Relaxed structures: Re(0001) on ZnWO4(010) (wolframite structure)

The metal film is strained to fit the substrate, and the learned potential PET-MAD placed it. DFT then relaxed the substrate's upper half and the film's two nearest planes, with the rest of the film rigid.

The interface (48 O, 40 Re, 12 W and 12 Zn atoms), relaxed in r2SCAN+rVV10:
112
Lattice="-4.9013 0 0 0.1142 -13.9706 0 0 0 29.7505" pbc="T T F"
O -2.002 -12.769 5.503
O -0.241 -10.504 5.5
O -2.04 -8.113 5.503
O -0.279 -5.847 5.5
O -2.078 -3.456 5.503
O -0.317 -1.19 5.5
Zn -3.553 -13.964 6.032
Zn -3.591 -9.308 6.032
Zn -3.629 -4.651 6.032
W -1.123 -11.633 6.558
W -1.161 -6.977 6.558
W -1.199 -2.32 6.558
O -4.516 -12.67 7.081
O -2.633 -10.606 7.081
O -4.554 -8.013 7.081
O -2.671 -5.949 7.081
O -4.592 -3.357 7.081
O -2.709 -1.292 7.081
O -2.045 -12.655 8.256
O -0.21 -10.627 8.253
O -2.083 -7.998 8.256
O -0.248 -5.97 8.253
O -2.121 -3.341 8.256
O -0.286 -1.313 8.253
W -3.578 -11.645 8.725
W -3.616 -6.988 8.725
W -3.654 -2.331 8.725
Zn -1.148 -9.316 9.477
Zn -1.187 -4.659 9.477
Zn -1.225 -0.002 9.477
O -4.322 -12.837 9.826
O -2.84 -10.447 9.826
O -4.36 -8.18 9.826
O -2.878 -5.79 9.826
O -4.398 -3.523 9.826
O -2.916 -1.134 9.826
O -0.373 -10.467 11.235
O -1.917 -8.172 11.178
O -0.431 -5.794 11.197
O -1.939 -3.512 11.199
O -0.435 -1.138 11.216
O -1.86 -12.841 11.251
Zn -3.557 -13.955 11.54
Zn -3.585 -9.332 11.522
Zn -3.639 -4.661 11.509
W -1.18 -6.99 12.304
W -1.179 -2.344 12.316
W -1.107 -11.651 12.36
O -4.536 -8.016 12.724
O -2.716 -5.948 12.745
O -4.463 -12.661 12.824
O -2.66 -10.626 12.779
O -4.533 -3.35 12.759
O -2.711 -1.292 12.751
O -2.071 -8.038 13.901
O -0.263 -5.91 13.939
O -1.982 -12.642 14.039
O -0.234 -10.598 13.996
O -2.051 -3.365 13.954
O -0.279 -1.278 13.97
W -3.635 -6.991 14.307
W -3.616 -2.293 14.331
W -3.546 -11.587 14.408
Zn -1.129 -9.281 15.231
Zn -1.161 -4.624 15.29
Zn -1.213 -0.017 15.268
O -2.867 -10.35 15.545
O -4.455 -8.062 15.5
O -2.855 -1.21 15.545
O -2.809 -6.014 15.57
O -4.262 -3.417 15.602
O -4.214 -12.713 15.668
Re 0.104 -13.616 17.62
Re -2.478 -9.609 17.61
Re 0.048 -8.104 17.622
Re -2.49 -1.148 17.638
Re -2.47 -6.673 17.658
Re -0.015 -5.346 17.732
Re -2.521 -3.932 17.702
Re -0.011 -2.581 17.668
Re -2.413 -12.334 17.76
Re 0.027 -10.928 17.757
Re -3.218 -13.742 19.746
Re -0.805 -9.508 19.722
Re -3.253 -8.134 19.71
Re -0.819 -6.75 19.733
Re -0.851 -3.928 19.743
Re -3.307 -2.525 19.741
Re -0.86 -1.144 19.726
Re -0.774 -12.336 19.76
Re -3.228 -10.902 19.783
Re -3.259 -5.348 19.772
Re 0.034 -13.706 22.007
Re -2.428 -12.309 22.007
Re 0.011 -10.912 22.007
Re -2.451 -9.515 22.007
Re -0.012 -8.118 22.007
Re -2.474 -6.721 22.007
Re -0.035 -5.324 22.007
Re -2.497 -3.927 22.007
Re -0.058 -2.53 22.007
Re -2.52 -1.133 22.007
Re -3.234 -13.706 24.232
Re -0.795 -12.309 24.232
Re -3.257 -10.912 24.232
Re -0.817 -9.515 24.232
Re -3.279 -8.118 24.232
Re -0.84 -6.721 24.232
Re -3.302 -5.324 24.232
Re -0.863 -3.927 24.232
Re -3.325 -2.53 24.232
Re -0.886 -1.133 24.232

The substrate's slab alone (48 O, 12 W and 12 Zn atoms), relaxed in r2SCAN+rVV10:
72
Lattice="-4.9013 0 0 0.1142 -13.9706 0 0 0 29.7505" pbc="T T F"
O -2.002 -12.769 5.503
O -0.241 -10.504 5.5
O -2.04 -8.113 5.503
O -0.279 -5.847 5.5
O -2.078 -3.456 5.503
O -0.317 -1.19 5.5
Zn -3.553 -13.964 6.032
Zn -3.591 -9.308 6.032
Zn -3.629 -4.651 6.032
W -1.123 -11.633 6.558
W -1.161 -6.977 6.558
W -1.199 -2.32 6.558
O -4.516 -12.67 7.081
O -2.633 -10.606 7.081
O -4.554 -8.013 7.081
O -2.671 -5.949 7.081
O -4.592 -3.357 7.081
O -2.709 -1.292 7.081
O -2.045 -12.655 8.256
O -0.21 -10.627 8.253
O -2.083 -7.998 8.256
O -0.248 -5.97 8.253
O -2.121 -3.341 8.256
O -0.286 -1.313 8.253
W -3.578 -11.645 8.725
W -3.616 -6.988 8.725
W -3.654 -2.331 8.725
Zn -1.148 -9.316 9.477
Zn -1.187 -4.659 9.477
Zn -1.225 -0.002 9.477
O -4.322 -12.837 9.826
O -2.84 -10.447 9.826
O -4.36 -8.18 9.826
O -2.878 -5.79 9.826
O -4.398 -3.523 9.826
O -2.916 -1.134 9.826
O -1.871 -12.837 11.219
O -0.389 -10.447 11.219
O -1.909 -8.18 11.219
O -0.427 -5.79 11.219
O -1.947 -3.523 11.219
O -0.465 -1.134 11.219
Zn -3.599 -9.314 11.568
Zn -3.637 -4.657 11.568
Zn -3.675 -0.001 11.568
W -1.13 -11.642 12.32
W -1.168 -6.985 12.32
W -1.206 -2.328 12.32
O -4.498 -12.658 12.79
O -2.663 -10.629 12.789
O -4.536 -8.001 12.79
O -2.701 -5.973 12.789
O -4.574 -3.344 12.79
O -2.739 -1.316 12.789
O -2.073 -12.677 13.964
O -0.19 -10.613 13.963
O -2.111 -8.02 13.964
O -0.228 -5.957 13.963
O -2.149 -3.364 13.964
O -0.266 -1.3 13.963
W -3.583 -11.647 14.486
W -3.621 -6.99 14.486
W -3.659 -2.333 14.486
Zn -1.151 -9.318 15.011
Zn -1.19 -4.661 15.011
Zn -1.228 -0.004 15.011
O -4.463 -12.779 15.541
O -2.702 -10.513 15.54
O -4.501 -8.122 15.541
O -2.74 -5.856 15.54
O -4.539 -3.465 15.541
O -2.778 -1.2 15.54

The strained film alone (40 Re atoms), relaxed in r2SCAN+rVV10:
40
Lattice="-4.9013 0 0 0.1142 -13.9706 0 0 0 29.7505" pbc="T T F"
Re -3.823 -13.564 17.887
Re -1.383 -12.167 17.887
Re -3.845 -10.77 17.887
Re -1.406 -9.373 17.887
Re -3.868 -7.976 17.887
Re -1.429 -6.579 17.887
Re -3.891 -5.182 17.887
Re -1.452 -3.785 17.887
Re -3.914 -2.388 17.887
Re -1.475 -0.99 17.887
Re -2.182 -13.561 19.942
Re -4.644 -12.164 19.942
Re -2.205 -10.767 19.942
Re -4.667 -9.37 19.942
Re -2.228 -7.973 19.942
Re -4.69 -6.576 19.942
Re -2.251 -5.179 19.942
Re -4.713 -3.782 19.942
Re -2.274 -2.385 19.942
Re -4.736 -0.988 19.942
Re -3.828 -13.548 22.198
Re -1.389 -12.151 22.198
Re -3.851 -10.754 22.198
Re -1.412 -9.357 22.198
Re -3.874 -7.96 22.198
Re -1.435 -6.563 22.198
Re -3.897 -5.166 22.198
Re -1.457 -3.769 22.198
Re -3.919 -2.372 22.198
Re -1.48 -0.975 22.198
Re -2.194 -13.548 24.423
Re -4.656 -12.151 24.423
Re -2.217 -10.754 24.423
Re -4.679 -9.357 24.423
Re -2.24 -7.96 24.423
Re -4.702 -6.563 24.423
Re -2.263 -5.166 24.423
Re -4.725 -3.769 24.423
Re -2.286 -2.372 24.423
Re -4.748 -0.975 24.423
